Relaxed surfaces of Ti3V2Ge3 (P63/mcm)

Miller indices refer to the conventional cell with roughly a = 7.4 Å, c = 5.0 Å. A slab's termination, or an adsorbate's site, needn't be the most stable one. Unless it was free, the lattice is the bulk crystal's, which may come from another functional.

A (11-22) slab (30 Ge, 30 Ti and 20 V atoms, net moment 6.9 μB), relaxed in r2SCAN+rVV10:
80
Lattice="8.969 0 0 0 12.8572 0 0 0 24.226" pbc="T T F"
Ge 5.963 0 7.396
Ti 1.498 1.525 7.609
Ge 5.34 3.9 7.618
Ge 5.34 8.957 7.618
Ti 1.498 11.332 7.609
V 7.243 2.183 7.949
V 7.243 10.674 7.949
Ge 0.254 3.841 7.96
V 2.846 4.247 8.01
V 2.846 8.61 8.01
Ge 0.254 9.016 7.96
Ti 5.109 6.429 8.103
Ge 8.582 0 8.385
Ti 0.399 6.429 8.393
Ti 4.299 1.621 8.499
Ti 4.299 11.236 8.499
Ti 7.234 4.812 9.419
Ge 2.852 6.429 9.375
Ti 7.234 8.045 9.419
Ge 2.336 2.527 9.864
Ge 2.336 10.33 9.864
Ti 2.013 0 10.015
V 8.711 2.121 9.988
V 4.218 4.3 10.04
V 4.218 8.557 10.04
V 8.711 10.736 9.988
Ti 6.46 0 10.061
Ge 6.137 2.537 10.253
Ge 6.137 10.32 10.253
Ti 1.218 4.81 10.547
Ti 1.218 8.047 10.547
Ge 5.634 6.429 10.667
Ge 8.778 0 11.485
Ti 4.189 1.581 11.616
Ti 4.189 11.276 11.616
Ge 8.209 3.89 11.854
Ge 8.209 8.968 11.854
V 1.166 2.136 12.113
V 5.651 4.275 12.113
Ti 3.344 6.429 12.143
Ti 7.957 6.429 12.083
V 5.651 8.583 12.113
V 1.166 10.721 12.113
Ge 3.093 3.89 12.372
Ge 3.093 8.968 12.372
Ti 7.113 1.581 12.61
Ti 7.113 11.276 12.61
Ge 2.523 0 12.741
Ge 5.668 6.429 13.559
Ti 1.114 4.81 13.679
Ti 1.114 8.047 13.679
Ge 5.164 2.537 13.973
Ge 5.164 10.32 13.973
Ti 0.32 0 14.211
Ti 4.841 0 14.165
V 2.59 2.121 14.238
V 7.083 4.3 14.186
V 7.083 8.557 14.186
V 2.59 10.736 14.238
Ge 8.965 2.527 14.362
Ge 8.965 10.33 14.362
Ti 4.067 4.812 14.807
Ti 4.067 8.045 14.807
Ge 8.449 6.429 14.851
Ti 7.002 1.621 15.727
Ti 7.002 11.236 15.727
Ge 2.72 0 15.841
Ti 1.933 6.429 15.833
Ti 6.192 6.429 16.123
V 8.455 4.247 16.216
V 8.455 8.61 16.216
V 4.058 2.183 16.277
Ge 2.078 3.841 16.266
Ge 2.078 9.016 16.266
V 4.058 10.674 16.277
Ti 0.834 1.525 16.617
Ge 5.961 3.9 16.608
Ge 5.961 8.957 16.608
Ti 0.834 11.332 16.617
Ge 5.339 0 16.83

A (10-10) slab (12 Ge, 12 Ti and 8 V atoms), relaxed in r2SCAN+rVV10:
32
Lattice="5.0339 0 0 0 7.4231 0 0 0 26.1844" pbc="T T F"
Ge 1.258 2.196 7.263
Ge 3.776 5.227 7.263
V 0 0 7.795
V 2.517 0 7.795
Ti 3.775 2.727 8.107
Ti 1.259 4.696 8.107
Ge 3.775 0.827 9.874
Ti 1.258 1.906 9.883
Ti 3.776 5.517 9.883
Ge 1.259 6.596 9.874
Ti 3.775 2.803 11.48
Ti 1.259 4.621 11.48
V 0 0 12.006
V 2.517 0 12.006
Ge 1.258 2.25 12.41
Ge 3.776 5.173 12.41
Ge 3.776 1.461 13.774
Ge 1.258 5.962 13.774
V 0 3.712 14.179
V 2.517 3.712 14.179
Ti 1.259 0.909 14.704
Ti 3.775 6.514 14.704
Ti 3.776 1.805 16.302
Ge 1.259 2.884 16.31
Ge 3.775 4.539 16.31
Ti 1.258 5.618 16.302
Ti 1.259 0.985 18.078
Ti 3.775 6.438 18.078
V 0 3.712 18.389
V 2.517 3.712 18.389
Ge 3.776 1.516 18.921
Ge 1.258 5.908 18.921

A (21-31) slab (30 Ge, 30 Ti and 20 V atoms, net moment 10.3 μB), relaxed in r2SCAN+rVV10:
80
Lattice="8.969 0 0 2.5788 12.2398 0 0 0 25.0142" pbc="T T F"
Ge 6.956 11.055 7.353
V 5.89 2.78 7.521
Ti 9.09 2.166 7.83
V 4.192 7.539 7.847
Ge 9.785 4.679 7.965
Ge 6.814 7.205 7.979
Ge 1.629 7.655 8.108
Ge 4.745 5.008 8.163
Ti 8.641 9.303 8.236
Ti 4.727 12.151 8.163
Ti 9.341 12.21 8.204
Ti 2.79 3.101 8.542
V 7.287 4.628 8.531
Ti 2.611 10.124 8.693
Ge 4.473 1.125 8.824
V 5.646 9.33 8.854
V 8.728 6.467 9.503
Ge 7.277 2.261 9.578
Ti 2.708 5.787 9.618
V 7.06 11.065 9.991
Ge 3.704 8.256 10.238
Ge 9.628 10.738 10.243
Ti 8.951 0.472 10.261
Ti 5.064 3.535 10.313
Ti 5.628 6.571 10.339
Ti 9.546 3.553 10.359
Ge 4.495 11.059 10.421
Ge 7.53 8.562 10.483
V 10.109 8.243 10.682
Ti 2.864 1.356 10.84
V 5.88 0.653 11.04
Ge 7.354 4.834 11.084
Ge 10.096 5.854 11.683
V 2.569 9.978 11.808
Ti 5.592 9.237 11.984
V 7.306 2.43 12.147
Ge 0.911 2.014 12.372
Ti 2.804 4.064 12.391
Ge 6.565 11.781 12.437
Ti 3.417 7.089 12.487
Ti 7.884 7.092 12.527
Ge 4.737 2.401 12.578
Ti 8.498 10.118 12.623
Ge 10.391 12.167 12.643
V 3.995 11.751 12.868
Ti 5.709 4.944 13.03
V 8.733 4.204 13.206
Ge 10.174 8.327 13.332
Ge 3.947 9.348 13.93
V 2.842 1.288 13.974
Ti 5.858 0.586 14.174
V 10.162 5.938 14.332
Ge 3.772 5.619 14.531
Ge 6.807 3.122 14.593
Ti 5.673 7.611 14.675
Ti 6.237 10.647 14.702
Ti 10.724 10.629 14.655
Ti 8.741 1.469 14.753
Ge 1.674 3.443 14.771
Ge 7.598 5.926 14.776
V 4.242 3.117 15.023
Ti 8.593 8.395 15.396
Ge 4.024 11.92 15.436
V 2.574 7.715 15.511
Ge 4.249 0.817 16.191
V 5.655 4.851 16.16
Ti 8.691 4.058 16.322
V 4.015 9.553 16.483
Ti 8.511 11.08 16.472
Ti 1.96 1.971 16.81
Ti 2.66 4.879 16.778
Ti 6.575 2.03 16.851
Ge 9.672 6.526 16.906
Ge 6.556 9.173 16.852
Ge 4.488 6.976 17.036
Ge 10.485 9.502 17.05
V 7.109 6.642 17.167
Ti 11.18 12.015 17.184
V 5.411 11.401 17.493
Ge 4.346 3.126 17.661

A (21-30) slab (30 Ge, 30 Ti and 20 V atoms, net moment 2.1 μB), relaxed in r2SCAN+rVV10:
80
Lattice="5.0339 0 0 0 19.6397 0 0 0 25.9757" pbc="T T F"
Ge 3.768 0.588 7.386
Ge 3.784 16.311 7.377
Ti 3.818 8.782 7.644
Ge 1.294 9.845 7.825
V 2.583 2.86 7.853
V 4.97 2.861 7.858
Ti 3.705 13.853 8.086
Ti 1.253 15.578 8.123
Ti 3.788 5.67 8.164
Ge 3.744 11.288 8.366
Ge 1.264 4.94 8.636
V 2.534 18.214 8.556
V 5.016 18.217 8.562
Ge 1.259 0.813 8.71
Ti 1.22 12.327 8.749
Ti 1.272 7.478 8.788
Ge 3.782 7.589 9.827
Ge 3.776 3.667 9.925
Ti 3.778 1.115 10.026
Ti 3.787 15.819 10.004
V 2.524 9.829 10.18
V 5.031 9.834 10.162
Ge 1.266 16.82 10.325
Ti 1.261 2.853 10.475
Ti 3.764 12.586 10.618
Ge 3.773 18.326 10.821
V 0.013 5.641 10.955
V 2.505 5.642 10.955
Ti 1.257 14.36 11.024
Ti 1.256 19.364 11.121
Ge 1.254 11.818 11.257
Ge 1.258 7.889 11.36
Ge 3.78 10.601 12.334
Ge 3.775 14.584 12.258
Ti 3.778 3.141 12.388
Ti 3.775 8.068 12.448
V 2.524 16.845 12.584
V 5.028 16.844 12.58
Ge 1.26 4.163 12.706
Ti 3.771 0.002 12.98
Ti 1.263 9.818 12.996
Ge 3.774 5.657 13.27
V 0.006 12.616 13.396
V 2.51 12.615 13.392
Ti 1.258 1.752 13.527
Ti 1.256 6.679 13.587
Ge 1.254 18.859 13.642
Ge 1.259 14.876 13.718
Ge 3.776 1.93 14.615
Ge 3.78 17.641 14.719
Ti 3.778 10.096 14.855
V 2.529 4.178 15.02
V 5.021 4.178 15.021
Ti 3.777 15.1 14.952
Ge 1.261 11.133 15.154
Ti 1.27 16.874 15.358
Ti 3.773 6.966 15.5
Ge 3.768 12.64 15.651
V 0.003 19.626 15.814
V 2.51 19.631 15.796
Ti 1.256 8.705 15.95
Ti 1.247 13.64 15.971
Ge 1.252 2.231 16.149
Ge 1.258 6.153 16.051
Ti 3.762 2.341 17.188
Ti 3.814 17.132 17.227
Ge 3.77 4.88 17.34
Ge 3.774 9.007 17.266
V 0.018 11.243 17.413
V 2.5 11.245 17.42
Ge 1.29 18.171 17.61
Ti 1.246 4.15 17.812
Ti 3.781 13.882 17.852
Ti 1.329 15.606 17.889
V 0.063 6.959 18.117
V 2.451 6.96 18.123
Ge 3.739 19.615 18.151
Ti 1.216 1.038 18.331
Ge 1.265 9.232 18.59
Ge 1.25 13.149 18.599

A (10-11) slab (18 Ge, 18 Ti and 12 V atoms, net moment 4.1 μB), relaxed in r2SCAN+rVV10:
48
Lattice="7.4231 0 0 3.7116 8.165 0 0 0 26.6068" pbc="T T F"
Ti 10.25 7.74 7.608
Ge 5.265 6.971 7.864
V 3.81 4.86 8.083
Ge 3.013 2.364 8.25
Ti 5.608 2.316 8.456
Ge 8.861 5.848 8.618
V 7.481 8.084 8.685
Ti 0.966 1.09 9.294
Ti 6.47 5.15 9.403
Ge 6.003 0.36 9.99
V 3.711 6.333 9.99
Ti 1.812 3.866 10.238
Ge 4.481 3.866 10.35
V 3.729 1.399 10.655
Ge 5.961 7.435 10.736
Ti 6.518 2.659 11.315
Ti 8.344 6.677 11.289
Ge 1.471 1.901 11.872
V 3.737 7.887 12.006
Ge 2.909 5.415 12.287
Ti 5.585 5.452 12.325
Ge 5.182 0.803 12.731
V 3.706 2.958 12.653
Ti 2.799 0.068 13.303
Ti 8.335 4.181 13.304
Ge 5.953 3.446 13.876
V 7.429 1.291 13.953
Ge 4.514 6.999 14.32
Ti 9.261 6.962 14.281
V 3.686 4.528 14.601
Ge 2.241 2.348 14.735
Ti 4.616 1.59 15.292
Ti 6.502 5.737 15.318
Ge 8.885 4.979 15.871
V 7.406 2.85 15.952
Ge 6.653 0.383 16.257
Ti 1.9 0.383 16.369
Ge 5.132 3.889 16.617
V 3.712 6.081 16.617
Ti 8.376 7.264 17.204
Ti 2.746 3.16 17.313
V 7.365 4.33 17.922
Ge 5.985 6.566 17.989
Ti 5.527 1.933 18.151
Ge 8.122 1.885 18.357
V 3.613 7.554 18.523
Ge 9.581 5.443 18.743
Ti 4.596 4.674 18.998

A (11-20) slab (18 Ge, 18 Ti and 12 V atoms, net moment 2.6 μB), relaxed in r2SCAN+rVV10:
48
Lattice="5.0339 0 0 0 12.8572 0 0 0 25.8034" pbc="T T F"
Ge 3.793 2.57 7.705
Ge 3.793 10.287 7.705
Ti 3.711 0 7.899
Ti 1.26 1.687 8.292
Ti 1.26 11.171 8.292
Ge 3.768 6.429 8.511
V 2.542 4.236 9.217
V 5.008 4.242 9.228
V 2.542 8.621 9.217
V 5.008 8.615 9.228
Ge 1.26 6.429 9.765
Ti 3.78 1.625 10.192
Ti 3.78 11.233 10.192
Ge 1.262 2.535 10.673
Ge 1.262 10.322 10.673
Ti 1.26 0 10.915
Ti 3.778 6.429 11.19
Ge 3.773 3.921 11.486
Ge 3.773 8.937 11.486
Ti 1.255 4.873 11.936
Ti 1.255 7.984 11.936
Ge 3.776 0 12.168
V 0 2.142 12.902
V 2.517 2.141 12.902
V 0 10.715 12.902
V 2.517 10.716 12.902
Ge 1.258 0 13.635
Ti 3.779 4.873 13.867
Ti 3.779 7.984 13.867
Ge 1.261 3.921 14.317
Ge 1.261 8.937 14.317
Ti 1.256 6.429 14.613
Ti 3.774 0 14.888
Ge 3.772 2.535 15.13
Ge 3.772 10.322 15.13
Ti 1.254 1.625 15.611
Ti 1.254 11.233 15.611
Ge 3.773 6.429 16.039
V 0.026 4.242 16.576
V 2.492 4.236 16.586
V 0.026 8.615 16.576
V 2.492 8.621 16.586
Ge 1.266 6.429 17.293
Ti 3.774 1.687 17.511
Ti 3.774 11.171 17.511
Ti 1.322 0 17.905
Ge 1.241 2.57 18.099
Ge 1.241 10.287 18.099

A (0001) slab (18 Ge, 18 Ti and 12 V atoms, net moment 0.8 μB), relaxed in r2SCAN+rVV10:
48
Lattice="7.4231 0 0 -3.7116 6.4286 0 0 0 29.8017" pbc="T T F"
V 3.712 2.143 7.52
Ge 1.411 2.582 8.474
Ge -2.181 3.916 8.474
Ge 0.77 6.359 8.474
Ti 1.837 0.043 8.763
Ti 6.467 1.569 8.763
Ti 2.83 4.816 8.763
V 0 4.286 9.807
V 3.712 2.143 9.869
Ti 5.58 0.005 11.089
Ti 0.926 1.594 11.089
Ti 4.629 4.83 11.089
Ge -1.462 2.545 11.152
Ge 2.239 3.89 11.152
Ge -0.776 6.422 11.152
V 3.712 2.143 12.401
V 0 4.286 12.373
Ti 1.836 -0.001 13.632
Ti -0.917 1.59 13.632
Ge 1.457 2.528 13.645
Ge -2.251 3.903 13.645
Ti 2.793 4.839 13.632
Ge 0.794 6.426 13.645
V 3.712 2.143 14.903
V 0 4.286 14.898
Ge 2.918 0.002 16.156
Ti 5.587 0.001 16.17
Ti 0.918 1.59 16.17
Ge 5.962 2.526 16.156
Ge 2.255 3.901 16.156
Ti -2.794 4.839 16.17
V 3.712 2.143 17.429
V 0 4.286 17.401
Ge 4.488 0.006 18.65
Ge 1.473 2.539 18.65
Ge 5.174 3.883 18.65
Ti -0.918 1.599 18.712
Ti 2.786 4.834 18.712
Ti -1.868 6.424 18.712
V 0 4.286 19.933
V 3.712 2.143 19.995
Ti 0.881 1.612 21.039
Ti -2.756 4.859 21.039
Ti 1.875 6.386 21.039
Ge 2.942 0.069 21.328
Ge 5.892 2.513 21.328
Ge 2.301 3.846 21.328
V 0 4.286 22.282

A (11-21) slab (24 Ge, 24 Ti and 16 V atoms, net moment 3.3 μB), relaxed in r2SCAN+rVV10 with the first 23 atoms held:
64
Lattice="8.969 0 0 -0.2465 8.9656 0 0 0 26.3304" pbc="T T F"
Ti 5.595 5.751 11.18
Ti 8.667 1.975 11.946
V 5.651 2.735 11.94
V 2.579 5.724 11.94
Ti 8.531 6.484 11.934
Ti 1.736 8.718 11.946
Ti 6.247 8.706 11.934
Ti 2.634 2.707 12.699
Ge 4.288 0.783 13.006
Ge 0.665 4.308 13.006
Ge 4.493 4.618 13.325
V 7.063 4.187 13.434
V 3.991 7.176 13.434
Ge 6.562 6.745 13.542
Ge 7.013 1.615 13.861
Ge 1.421 7.055 13.861
Ti 8.421 8.656 14.168
Ti 2.634 0.422 14.921
Ti 0.349 2.645 14.921
Ti 4.808 2.657 14.934
Ti 2.524 4.879 14.934
V 8.476 5.639 14.927
V 5.404 8.628 14.927
Ge 7.597 7.809 7.357
V 7.253 1.276 7.534
V 1.076 7.285 7.534
Ge 0.88 0.905 7.56
Ge 4.719 1.235 7.822
Ge 1.105 4.751 7.822
Ti 2.779 2.857 8.328
V 8.727 2.816 8.921
Ti 7.928 5.802 8.942
Ti 5.582 8.084 8.942
V 2.575 8.801 8.921
Ti 5.702 3.578 8.957
Ti 3.42 5.798 8.957
Ti 8.482 8.718 9.791
Ge 6.787 1.42 10.027
Ge 1.232 6.824 10.027
Ge 1.634 1.679 10.329
V 4.213 1.296 10.446
V 1.18 4.247 10.446
Ge 3.756 3.861 10.574
Ge 7.569 4.151 10.857
Ge 3.941 7.68 10.857
Ti 5.427 5.578 15.74
Ge 7.11 3.689 15.975
Ge 3.492 7.209 15.975
Ge 7.291 7.495 16.251
V 7.107 1.116 16.407
V 0.92 7.135 16.407
Ge 0.728 0.748 16.651
Ti 2.606 2.679 16.8
Ge 4.567 0.992 16.956
Ge 0.866 4.592 16.956
V 8.422 2.617 17.894
Ti 5.489 3.357 17.901
Ti 3.204 5.579 17.901
Ti 7.594 5.585 17.892
Ti 5.375 7.744 17.892
V 2.385 8.491 17.894
Ti 8.204 8.433 18.51
Ge 6.515 1.178 18.991
Ge 0.999 6.545 18.991

A (10-12) slab (30 Ge, 30 Ti and 20 V atoms), relaxed in r2SCAN+rVV10:
80
Lattice="7.4231 0 0 0 13.8075 0 0 0 25.9181" pbc="T T F"
Ge 1.47 4.65 7.351
Ge 2.241 11.554 7.351
V 7.361 6.656 7.922
V 3.773 13.56 7.922
Ge 4.505 2.219 8.035
Ti 6.663 3.638 8.024
Ge 6.629 9.123 8.035
Ti 4.472 10.542 8.024
Ti 1.931 2.367 8.398
Ti 1.781 9.271 8.398
V 3.713 4.656 8.628
V 7.422 11.56 8.628
Ti 6.49 0.865 8.991
Ge 2.286 6.821 8.995
Ti 4.644 7.768 8.991
Ge 1.426 13.725 8.995
Ge 5.917 5.557 9.653
Ge 5.218 12.461 9.653
Ti 0.926 4.724 10.052
Ti 2.786 11.628 10.052
V 3.699 0.75 10.2
V 0.013 7.653 10.2
Ti 5.553 3.173 10.593
Ti 5.582 10.077 10.593
Ge 2.917 3.225 10.659
Ge 0.794 10.129 10.659
V 3.693 5.683 10.983
V 0.019 12.586 10.982
Ti 0.901 1.725 11.16
Ti 2.811 8.628 11.16
Ge 5.949 0.853 11.581
Ge 5.185 7.757 11.581
Ge 1.462 6.5 12.036
Ge 2.25 13.404 12.036
Ti 6.506 5.587 12.363
Ti 4.629 12.491 12.363
V 3.702 1.679 12.575
V 0.01 8.582 12.575
Ti 1.823 4.129 12.959
Ge 4.491 4.129 12.959
Ti 1.889 11.033 12.959
Ge 6.644 11.033 12.959
V 3.702 6.58 13.343
V 0.01 13.484 13.343
Ti 6.506 2.671 13.555
Ti 4.629 9.575 13.555
Ge 1.462 1.759 13.882
Ge 2.25 8.662 13.882
Ge 5.185 0.502 14.337
Ge 5.949 7.406 14.337
Ti 0.901 6.534 14.758
Ti 2.811 13.438 14.758
V 3.693 2.576 14.936
V 0.019 9.48 14.936
Ge 2.917 5.034 15.259
Ti 5.553 5.085 15.325
Ge 0.794 11.937 15.259
Ti 5.582 11.989 15.325
V 0.013 0.605 15.718
V 3.699 7.509 15.718
Ti 0.926 3.534 15.866
Ti 2.786 10.438 15.866
Ge 5.917 2.701 16.266
Ge 5.218 9.605 16.265
Ti 4.644 0.49 16.927
Ge 2.286 1.437 16.923
Ti 6.491 7.394 16.927
Ge 1.426 8.341 16.923
V 3.713 3.602 17.29
V 7.422 10.506 17.29
Ti 1.931 5.891 17.521
Ti 1.781 12.795 17.52
Ti 6.663 4.621 17.894
Ge 4.505 6.04 17.883
Ti 4.472 11.524 17.894
Ge 6.629 12.944 17.883
V 7.361 1.602 17.996
V 3.774 8.506 17.996
Ge 1.47 3.609 18.567
Ge 2.241 10.513 18.567

A (10-11) slab (18 Ge, 18 Ti and 12 V atoms, net moment 3.5 μB), relaxed in r2SCAN+rVV10 with the first 19 atoms held:
48
Lattice="7.4231 0 0 3.7116 8.165 0 0 0 26.0308" pbc="T T F"
Ge 5.964 7.421 10.754
Ti 6.503 2.625 11.313
Ti 8.343 6.686 11.33
Ge 1.459 1.889 11.889
V 3.712 7.894 11.982
Ge 2.919 5.431 12.313
Ti 5.583 5.431 12.313
V 3.712 2.968 12.643
Ge 5.171 0.808 12.736
Ti 2.791 0.073 13.312
Ti 8.343 4.176 13.295
Ge 5.964 3.441 13.871
V 7.423 1.281 13.964
Ge 4.504 6.983 14.294
Ti 9.263 6.983 14.294
V 3.712 4.52 14.625
Ge 2.252 2.36 14.717
Ti 4.632 1.624 15.293
Ti 6.503 5.728 15.277
Ti 10.262 7.764 7.585
Ge 5.231 6.931 7.846
Ti 7.992 3.385 7.86
V 3.799 4.808 8.083
Ge 2.949 2.285 8.165
Ti 5.514 2.313 8.479
Ge 8.846 5.846 8.596
V 7.462 8.037 8.689
Ti 0.938 1.039 9.291
Ti 6.451 5.153 9.404
Ge 5.975 0.344 9.978
V 3.69 6.326 9.98
Ti 1.835 3.884 10.306
Ge 4.476 3.87 10.362
V 3.707 1.397 10.644
Ge 8.886 5.001 15.853
V 7.414 2.866 15.952
Ge 6.653 0.374 16.224
Ti 1.902 0.403 16.369
V 3.703 6.101 16.584
Ge 5.147 3.978 16.793
Ti 8.312 7.288 17.168
Ti 2.727 3.159 17.256
V 7.489 4.365 17.932
Ge 5.946 6.468 17.888
Ti 5.45 1.786 18.066
Ge 8.092 1.922 18.361
V 3.656 7.608 18.472
Ge 9.634 5.5 18.599

A (20-21) slab (24 Ge, 24 Ti and 16 V atoms, net moment 7.1 μB), relaxed in r2SCAN+rVV10:
64
Lattice="7.4231 0 0 3.7116 11.9452 0 0 0 25.339" pbc="T T F"
Ge 5.93 1.92 7.448
V 3.7 2.99 7.787
Ge 2.97 7.437 7.924
Ti 6.375 4.5 8.043
Ti 5.55 7.295 8.018
V 10.946 11.711 8.204
Ge 2.194 0.974 8.373
Ti 6.755 10.358 8.371
Ge 1.419 4.061 8.534
V 3.755 5.214 9.046
Ge 4.439 9.462 9.178
Ti 4.585 0.611 9.34
Ti 8.335 6.639 9.273
Ti 9.261 9.534 9.308
V 7.446 1.941 9.473
Ge 5.148 3.187 9.912
Ge 5.967 6.064 10.145
Ti 2.706 2.703 10.507
V 3.715 7.309 10.46
Ti 6.489 8.693 10.602
Ti 5.558 11.649 10.628
Ge 10.314 11.692 10.659
V 7.426 4.053 10.839
Ge 2.235 5.325 11.176
Ge 8.88 8.188 11.446
V 3.714 9.458 11.741
Ge 0.787 1.842 11.976
Ti 5.547 1.852 12.03
Ti 8.31 10.816 11.95
Ti 4.589 4.803 12.073
V 7.43 6.174 12.233
Ge 5.186 7.46 12.578
Ge 5.949 10.294 12.761
V 3.704 11.58 13.106
Ti 2.834 1.006 13.266
Ti 1.877 3.956 13.309
Ge 6.636 3.967 13.363
Ti 2.825 6.938 13.389
V 7.421 8.296 13.598
Ge 9.678 9.566 13.893
Ge 5.188 0.483 14.163
V 7.421 1.756 14.5
Ti 5.577 6.105 14.711
Ge 8.244 6.062 14.68
Ti 4.646 9.061 14.737
Ti 4.717 3.106 14.832
V 7.419 10.445 14.879
Ge 5.168 11.69 15.194
Ge 2.275 2.622 15.427
V 7.4 3.868 15.866
Ti 2.838 5.197 15.999
Ti 9.297 8.22 16.031
Ti 10.222 11.115 16.066
Ge 6.695 8.292 16.16
V 3.668 0.595 16.293
Ge 6.005 1.748 16.805
Ge 5.229 4.835 16.966
Ti 4.38 7.396 16.968
V 7.612 6.043 17.135
Ti 1.048 1.308 17.296
Ti 5.585 10.459 17.321
Ge 8.165 10.317 17.415
V 3.723 2.818 17.552
Ge 1.493 3.889 17.891

A (11-21) slab (24 Ge, 24 Ti and 16 V atoms, net moment 1.8 μB), relaxed in r2SCAN+rVV10:
64
Lattice="8.969 0 0 -0.2465 8.9656 0 0 0 26.6494" pbc="T T F"
Ge 0.926 1.022 7.625
V 0.726 7.401 7.553
Ge 1.091 4.847 7.708
Ge 4.787 1.229 7.79
Ti 2.779 2.86 8.18
V 8.678 2.893 8.8
V 2.602 8.792 8.831
Ti 5.691 3.621 8.856
Ti 3.43 5.821 8.854
Ti 7.932 5.863 8.945
Ti 5.566 8.032 8.865
Ti 8.486 8.706 9.684
Ge 6.759 1.424 9.796
Ge 1.249 6.839 9.96
Ge 1.616 1.687 10.209
V 1.15 4.246 10.317
V 4.198 1.291 10.354
Ge 3.741 3.859 10.462
Ge 7.553 4.157 10.768
Ge 3.93 7.692 10.768
Ti 5.598 5.785 11.018
Ti 8.636 1.98 11.83
V 5.654 2.728 11.822
V 2.585 5.718 11.846
Ti 6.258 8.72 11.792
Ti 8.534 6.48 11.858
Ti 1.731 8.738 11.859
Ti 2.626 2.692 12.6
Ge 4.303 0.782 12.899
Ge 0.659 4.298 12.883
Ge 4.513 4.616 13.209
V 7.065 4.185 13.326
V 3.99 7.178 13.323
Ge 6.542 6.747 13.44
Ge 6.999 1.616 13.75
Ge 1.427 7.065 13.767
Ti 8.428 8.671 14.049
Ti 2.665 0.417 14.819
Ti 0.355 2.624 14.791
Ti 2.521 4.883 14.791
V 8.47 5.645 14.804
V 5.401 8.635 14.828
Ti 4.797 2.643 14.857
Ti 5.456 5.578 15.631
Ge 7.125 3.671 15.881
Ge 3.502 7.206 15.882
Ge 7.314 7.504 16.188
V 7.103 1.106 16.296
V 0.935 7.117 16.333
Ge 0.716 0.71 16.44
Ge 0.837 4.524 16.689
Ge 4.542 0.973 16.854
Ti 2.568 2.657 16.966
Ti 3.123 5.5 17.705
V 8.453 2.571 17.818
Ti 5.489 3.33 17.784
Ti 7.625 5.542 17.795
Ti 5.363 7.742 17.793
V 2.377 8.47 17.849
Ti 8.275 8.503 18.469
Ge 6.515 1.169 18.86
Ge 0.994 6.516 18.942
Ge 1.406 1.375 19.025
V 1.36 3.962 19.097
